Relaxed surfaces of Pd5Cd12Rh2Au6Hg2 (C2/m)

Miller indices refer to the conventional cell with roughly a = 6.1 Å, b = 6.1 Å, c = 51.5 Å, beta = 91.7°. A slab's termination, or an adsorbate's site, needn't be the most stable one. Unless it was free, the lattice is the bulk crystal's, which may come from another functional.

A (001) slab (12 Au, 24 Cd, 4 Hg, 10 Pd and 4 Rh atoms), relaxed in RPBE:
54
Lattice="4.4155 0 0 -0.0004 4.4155 0 0 0 64.8422" pbc="T T F"
Hg 2.208 0 7.158
Hg 0 2.208 7.158
Pd 0 0 9.12
Pd 2.208 2.208 9.121
Cd 2.208 0 10.981
Cd 0 2.208 10.981
Au 0 0 13.037
Au 2.208 2.208 13.051
Cd 2.208 0 15.101
Cd 0 2.208 15.101
Pd 0 0 16.943
Pd 2.208 2.208 16.95
Cd 2.208 0 18.794
Cd 0 2.208 18.794
Au 2.208 2.208 20.817
Au 0 0 20.88
Cd 2.208 0 22.913
Cd 0 2.208 22.913
Rh 0 0 24.832
Au 2.208 2.208 24.803
Cd 2.208 0 26.737
Cd 0 2.208 26.737
Rh 0 0 28.643
Au 2.208 2.208 28.666
Cd 2.208 0 30.567
Cd 0 2.208 30.567
Pd 0 0 32.421
Pd 2.208 2.208 32.421
Cd 2.208 0 34.275
Cd 0 2.208 34.275
Rh 0 0 36.199
Au 2.208 2.208 36.176
Cd 2.208 0 38.105
Cd 0 2.208 38.105
Rh 0 0 40.01
Au 2.208 2.208 40.039
Cd 2.208 0 41.929
Cd 0 2.208 41.929
Au 0 0 43.962
Au 2.208 2.208 44.025
Cd 2.208 0 46.049
Cd 0 2.208 46.049
Pd 0 0 47.899
Pd 2.208 2.208 47.892
Cd 2.208 0 49.741
Cd 0 2.208 49.741
Au 0 0 51.805
Au 2.208 2.208 51.791
Cd 2.208 0 53.861
Cd 0 2.208 53.861
Pd 0 0 55.722
Pd 2.208 2.208 55.721
Hg 2.208 0 57.684
Hg 0 2.208 57.684

A (001) slab with O added as an adsorbate (24 Au, 48 Cd, 8 Hg, 1 O, 20 Pd and 8 Rh atoms), relaxed in RPBE with the first 100 atoms held:
109
Lattice="4.4151 4.4155 0 -4.4158 4.4155 0 0 0 64.8422" pbc="T T F"
Hg 0 2.208 5.908
Hg -2.208 4.415 5.908
Hg 2.207 4.415 5.908
Hg -0.001 6.623 5.908
Pd 0 0 7.87
Pd -2.208 2.208 7.871
Pd 2.208 2.208 7.871
Pd 0 4.415 7.87
Cd 0 2.208 9.731
Cd -2.208 4.415 9.731
Cd 2.207 4.415 9.731
Cd -0.001 6.623 9.731
Au 0 0 11.787
Au -2.208 2.208 11.801
Au 2.208 2.208 11.801
Au 0 4.415 11.787
Cd 0 2.208 13.851
Cd -2.208 4.415 13.851
Cd 2.207 4.415 13.851
Cd -0.001 6.623 13.851
Pd 0 0 15.693
Pd -2.208 2.208 15.7
Pd 2.208 2.208 15.7
Pd 0 4.415 15.693
Cd 0 2.208 17.544
Cd -2.208 4.415 17.544
Cd 2.207 4.415 17.544
Cd -0.001 6.623 17.544
Au 0 0 19.63
Au -2.208 2.208 19.567
Au 2.208 2.208 19.567
Au 0 4.415 19.63
Cd 0 2.208 21.663
Cd -2.208 4.415 21.663
Cd 2.207 4.415 21.663
Cd -0.001 6.623 21.663
Rh 0 0 23.582
Au -2.208 2.208 23.553
Au 2.208 2.208 23.553
Rh 0 4.415 23.582
Cd 0 2.208 25.487
Cd -2.208 4.415 25.487
Cd 2.207 4.415 25.487
Cd -0.001 6.623 25.487
Rh 0 0 27.393
Au -2.208 2.208 27.416
Au 2.208 2.208 27.416
Rh 0 4.415 27.393
Cd 0 2.208 29.317
Cd -2.208 4.415 29.317
Cd 2.207 4.415 29.317
Cd -0.001 6.623 29.317
Pd 0 0 31.171
Pd -2.208 2.208 31.171
Pd 2.208 2.208 31.171
Pd 0 4.415 31.171
Cd 0 2.208 33.025
Cd -2.208 4.415 33.025
Cd 2.207 4.415 33.025
Cd -0.001 6.623 33.025
Rh 0 0 34.949
Au -2.208 2.208 34.926
Au 2.208 2.208 34.926
Rh 0 4.415 34.949
Cd 0 2.208 36.855
Cd -2.208 4.415 36.855
Cd 2.207 4.415 36.855
Cd -0.001 6.623 36.855
Rh 0 0 38.76
Au -2.208 2.208 38.789
Au 2.208 2.208 38.789
Rh 0 4.415 38.76
Cd 0 2.208 40.679
Cd -2.208 4.415 40.679
Cd 2.207 4.415 40.679
Cd -0.001 6.623 40.679
Au 0 0 42.712
Au 0 4.415 42.712
Au -2.208 2.208 42.775
Au 2.208 2.208 42.775
Cd 0 2.208 44.799
Cd -2.208 4.415 44.799
Cd 2.207 4.415 44.799
Cd -0.001 6.623 44.799
Pd 0 0 46.649
Pd -2.208 2.208 46.642
Pd 2.208 2.208 46.642
Pd 0 4.415 46.649
Cd 0 2.208 48.491
Cd -2.208 4.415 48.491
Cd 2.207 4.415 48.491
Cd -0.001 6.623 48.491
Au -2.208 2.208 50.541
Au 2.208 2.208 50.541
Au 0 0 50.555
Au 0 4.415 50.555
Cd 0 2.208 52.611
Cd -2.208 4.415 52.611
Cd 2.207 4.415 52.611
Cd -0.001 6.623 52.611
Pd 0.005 0.005 54.418
Pd 2.201 2.201 54.415
Pd -2.167 2.249 54.496
Pd -0.039 4.377 54.5
Hg 2.218 4.406 56.335
Hg -0.01 6.633 56.335
Hg -0.067 2.278 56.488
Hg -2.138 4.349 56.488
O 1.094 1.094 57.8

A (001) slab with O added as an adsorbate (24 Au, 48 Cd, 8 Hg, 1 O, 20 Pd and 8 Rh atoms), relaxed in RPBE with the first 100 atoms held:
109
Lattice="4.4151 4.4155 0 -4.4158 4.4155 0 0 0 64.8422" pbc="T T F"
Hg 0 2.208 5.908
Hg -2.208 4.415 5.908
Hg 2.207 4.415 5.908
Hg -0.001 6.623 5.908
Pd 0 0 7.87
Pd -2.208 2.208 7.871
Pd 2.208 2.208 7.871
Pd 0 4.415 7.87
Cd 0 2.208 9.731
Cd -2.208 4.415 9.731
Cd 2.207 4.415 9.731
Cd -0.001 6.623 9.731
Au 0 0 11.787
Au -2.208 2.208 11.801
Au 2.208 2.208 11.801
Au 0 4.415 11.787
Cd 0 2.208 13.851
Cd -2.208 4.415 13.851
Cd 2.207 4.415 13.851
Cd -0.001 6.623 13.851
Pd 0 0 15.693
Pd -2.208 2.208 15.7
Pd 2.208 2.208 15.7
Pd 0 4.415 15.693
Cd 0 2.208 17.544
Cd -2.208 4.415 17.544
Cd 2.207 4.415 17.544
Cd -0.001 6.623 17.544
Au 0 0 19.63
Au -2.208 2.208 19.567
Au 2.208 2.208 19.567
Au 0 4.415 19.63
Cd 0 2.208 21.663
Cd -2.208 4.415 21.663
Cd 2.207 4.415 21.663
Cd -0.001 6.623 21.663
Rh 0 0 23.582
Au -2.208 2.208 23.553
Au 2.208 2.208 23.553
Rh 0 4.415 23.582
Cd 0 2.208 25.487
Cd -2.208 4.415 25.487
Cd 2.207 4.415 25.487
Cd -0.001 6.623 25.487
Rh 0 0 27.393
Au -2.208 2.208 27.416
Au 2.208 2.208 27.416
Rh 0 4.415 27.393
Cd 0 2.208 29.317
Cd -2.208 4.415 29.317
Cd 2.207 4.415 29.317
Cd -0.001 6.623 29.317
Pd 0 0 31.171
Pd -2.208 2.208 31.171
Pd 2.208 2.208 31.171
Pd 0 4.415 31.171
Cd 0 2.208 33.025
Cd -2.208 4.415 33.025
Cd 2.207 4.415 33.025
Cd -0.001 6.623 33.025
Rh 0 0 34.949
Au -2.208 2.208 34.926
Au 2.208 2.208 34.926
Rh 0 4.415 34.949
Cd 0 2.208 36.855
Cd -2.208 4.415 36.855
Cd 2.207 4.415 36.855
Cd -0.001 6.623 36.855
Rh 0 0 38.76
Au -2.208 2.208 38.789
Au 2.208 2.208 38.789
Rh 0 4.415 38.76
Cd 0 2.208 40.679
Cd -2.208 4.415 40.679
Cd 2.207 4.415 40.679
Cd -0.001 6.623 40.679
Au 0 0 42.712
Au 0 4.415 42.712
Au -2.208 2.208 42.775
Au 2.208 2.208 42.775
Cd 0 2.208 44.799
Cd -2.208 4.415 44.799
Cd 2.207 4.415 44.799
Cd -0.001 6.623 44.799
Pd 0 0 46.649
Pd -2.208 2.208 46.642
Pd 2.208 2.208 46.642
Pd 0 4.415 46.649
Cd 0 2.208 48.491
Cd -2.208 4.415 48.491
Cd 2.207 4.415 48.491
Cd -0.001 6.623 48.491
Au -2.208 2.208 50.541
Au 2.208 2.208 50.541
Au 0 0 50.555
Au 0 4.415 50.555
Cd 0 2.208 52.611
Cd -2.208 4.415 52.611
Cd 2.207 4.415 52.611
Cd -0.001 6.623 52.611
Pd -4.406 4.415 54.36
Pd 2.209 2.22 54.465
Pd 0.009 4.415 54.51
Pd 2.209 6.611 54.465
Hg 0.023 2.083 56.418
Hg -2.079 4.415 56.392
Hg 0.023 6.748 56.418
Hg 1.934 4.415 56.466
O 3.9 4.415 57.406

A (001) slab with O added as an adsorbate (24 Au, 48 Cd, 8 Hg, 1 O, 20 Pd and 8 Rh atoms), relaxed in RPBE with the first 100 atoms held:
109
Lattice="4.4151 4.4155 0 -4.4158 4.4155 0 0 0 64.8422" pbc="T T F"
Hg 0 2.208 5.908
Hg -2.208 4.415 5.908
Hg 2.207 4.415 5.908
Hg -0.001 6.623 5.908
Pd 0 0 7.87
Pd -2.208 2.208 7.871
Pd 2.208 2.208 7.871
Pd 0 4.415 7.87
Cd 0 2.208 9.731
Cd -2.208 4.415 9.731
Cd 2.207 4.415 9.731
Cd -0.001 6.623 9.731
Au 0 0 11.787
Au -2.208 2.208 11.801
Au 2.208 2.208 11.801
Au 0 4.415 11.787
Cd 0 2.208 13.851
Cd -2.208 4.415 13.851
Cd 2.207 4.415 13.851
Cd -0.001 6.623 13.851
Pd 0 0 15.693
Pd -2.208 2.208 15.7
Pd 2.208 2.208 15.7
Pd 0 4.415 15.693
Cd 0 2.208 17.544
Cd -2.208 4.415 17.544
Cd 2.207 4.415 17.544
Cd -0.001 6.623 17.544
Au 0 0 19.63
Au -2.208 2.208 19.567
Au 2.208 2.208 19.567
Au 0 4.415 19.63
Cd 0 2.208 21.663
Cd -2.208 4.415 21.663
Cd 2.207 4.415 21.663
Cd -0.001 6.623 21.663
Rh 0 0 23.582
Au -2.208 2.208 23.553
Au 2.208 2.208 23.553
Rh 0 4.415 23.582
Cd 0 2.208 25.487
Cd -2.208 4.415 25.487
Cd 2.207 4.415 25.487
Cd -0.001 6.623 25.487
Rh 0 0 27.393
Au -2.208 2.208 27.416
Au 2.208 2.208 27.416
Rh 0 4.415 27.393
Cd 0 2.208 29.317
Cd -2.208 4.415 29.317
Cd 2.207 4.415 29.317
Cd -0.001 6.623 29.317
Pd 0 0 31.171
Pd -2.208 2.208 31.171
Pd 2.208 2.208 31.171
Pd 0 4.415 31.171
Cd 0 2.208 33.025
Cd -2.208 4.415 33.025
Cd 2.207 4.415 33.025
Cd -0.001 6.623 33.025
Rh 0 0 34.949
Au -2.208 2.208 34.926
Au 2.208 2.208 34.926
Rh 0 4.415 34.949
Cd 0 2.208 36.855
Cd -2.208 4.415 36.855
Cd 2.207 4.415 36.855
Cd -0.001 6.623 36.855
Rh 0 0 38.76
Au -2.208 2.208 38.789
Au 2.208 2.208 38.789
Rh 0 4.415 38.76
Cd 0 2.208 40.679
Cd -2.208 4.415 40.679
Cd 2.207 4.415 40.679
Cd -0.001 6.623 40.679
Au 0 0 42.712
Au 0 4.415 42.712
Au -2.208 2.208 42.775
Au 2.208 2.208 42.775
Cd 0 2.208 44.799
Cd -2.208 4.415 44.799
Cd 2.207 4.415 44.799
Cd -0.001 6.623 44.799
Pd 0 0 46.649
Pd -2.208 2.208 46.642
Pd 2.208 2.208 46.642
Pd 0 4.415 46.649
Cd 0 2.208 48.491
Cd -2.208 4.415 48.491
Cd 2.207 4.415 48.491
Cd -0.001 6.623 48.491
Au -2.208 2.208 50.541
Au 2.208 2.208 50.541
Au 0 0 50.555
Au 0 4.415 50.555
Cd 0 2.208 52.611
Cd -2.208 4.415 52.611
Cd 2.207 4.415 52.611
Cd -0.001 6.623 52.611
Pd -2.208 2.208 54.351
Pd 0 0 54.464
Pd 2.208 2.208 54.547
Pd 0 4.415 54.464
Hg 0.037 2.208 56.404
Hg 2.207 4.378 56.404
Hg -2.208 4.452 56.404
Hg -0.038 6.623 56.404
O -2.208 2.208 57.254

A (001) slab with O2H added as an adsorbate (24 Au, 48 Cd, 1 H, 8 Hg, 2 O, 20 Pd and 8 Rh atoms), relaxed in RPBE with the first 100 atoms held:
111
Lattice="4.4151 4.4155 0 -4.4158 4.4155 0 0 0 64.8422" pbc="T T F"
Hg 0 2.208 5.908
Hg -2.208 4.415 5.908
Hg 2.207 4.415 5.908
Hg -0.001 6.623 5.908
Pd 0 0 7.87
Pd -2.208 2.208 7.871
Pd 2.208 2.208 7.871
Pd 0 4.415 7.87
Cd 0 2.208 9.731
Cd -2.208 4.415 9.731
Cd 2.207 4.415 9.731
Cd -0.001 6.623 9.731
Au 0 0 11.787
Au -2.208 2.208 11.801
Au 2.208 2.208 11.801
Au 0 4.415 11.787
Cd 0 2.208 13.851
Cd -2.208 4.415 13.851
Cd 2.207 4.415 13.851
Cd -0.001 6.623 13.851
Pd 0 0 15.693
Pd -2.208 2.208 15.7
Pd 2.208 2.208 15.7
Pd 0 4.415 15.693
Cd 0 2.208 17.544
Cd -2.208 4.415 17.544
Cd 2.207 4.415 17.544
Cd -0.001 6.623 17.544
Au 0 0 19.63
Au -2.208 2.208 19.567
Au 2.208 2.208 19.567
Au 0 4.415 19.63
Cd 0 2.208 21.663
Cd -2.208 4.415 21.663
Cd 2.207 4.415 21.663
Cd -0.001 6.623 21.663
Rh 0 0 23.582
Au -2.208 2.208 23.553
Au 2.208 2.208 23.553
Rh 0 4.415 23.582
Cd 0 2.208 25.487
Cd -2.208 4.415 25.487
Cd 2.207 4.415 25.487
Cd -0.001 6.623 25.487
Rh 0 0 27.393
Au -2.208 2.208 27.416
Au 2.208 2.208 27.416
Rh 0 4.415 27.393
Cd 0 2.208 29.317
Cd -2.208 4.415 29.317
Cd 2.207 4.415 29.317
Cd -0.001 6.623 29.317
Pd 0 0 31.171
Pd -2.208 2.208 31.171
Pd 2.208 2.208 31.171
Pd 0 4.415 31.171
Cd 0 2.208 33.025
Cd -2.208 4.415 33.025
Cd 2.207 4.415 33.025
Cd -0.001 6.623 33.025
Rh 0 0 34.949
Au -2.208 2.208 34.926
Au 2.208 2.208 34.926
Rh 0 4.415 34.949
Cd 0 2.208 36.855
Cd -2.208 4.415 36.855
Cd 2.207 4.415 36.855
Cd -0.001 6.623 36.855
Rh 0 0 38.76
Au -2.208 2.208 38.789
Au 2.208 2.208 38.789
Rh 0 4.415 38.76
Cd 0 2.208 40.679
Cd -2.208 4.415 40.679
Cd 2.207 4.415 40.679
Cd -0.001 6.623 40.679
Au 0 0 42.712
Au 0 4.415 42.712
Au -2.208 2.208 42.775
Au 2.208 2.208 42.775
Cd 0 2.208 44.799
Cd -2.208 4.415 44.799
Cd 2.207 4.415 44.799
Cd -0.001 6.623 44.799
Pd 0 0 46.649
Pd -2.208 2.208 46.642
Pd 2.208 2.208 46.642
Pd 0 4.415 46.649
Cd 0 2.208 48.491
Cd -2.208 4.415 48.491
Cd 2.207 4.415 48.491
Cd -0.001 6.623 48.491
Au -2.208 2.208 50.541
Au 2.208 2.208 50.541
Au 0 0 50.555
Au 0 4.415 50.555
Cd 0 2.208 52.611
Cd -2.208 4.415 52.611
Cd 2.207 4.415 52.611
Cd -0.001 6.623 52.611
Pd 0.019 0.019 54.46
Pd -2.183 2.232 54.492
Pd 2.194 2.195 54.46
Pd -0.024 4.392 54.481
Hg -0.033 2.242 56.427
Hg -2.174 4.383 56.429
Hg 2.212 4.414 56.369
Hg -0.002 6.627 56.369
O 1.207 1.209 58.219
O -4.003 4.823 59.167
H 0.762 0.762 60.006
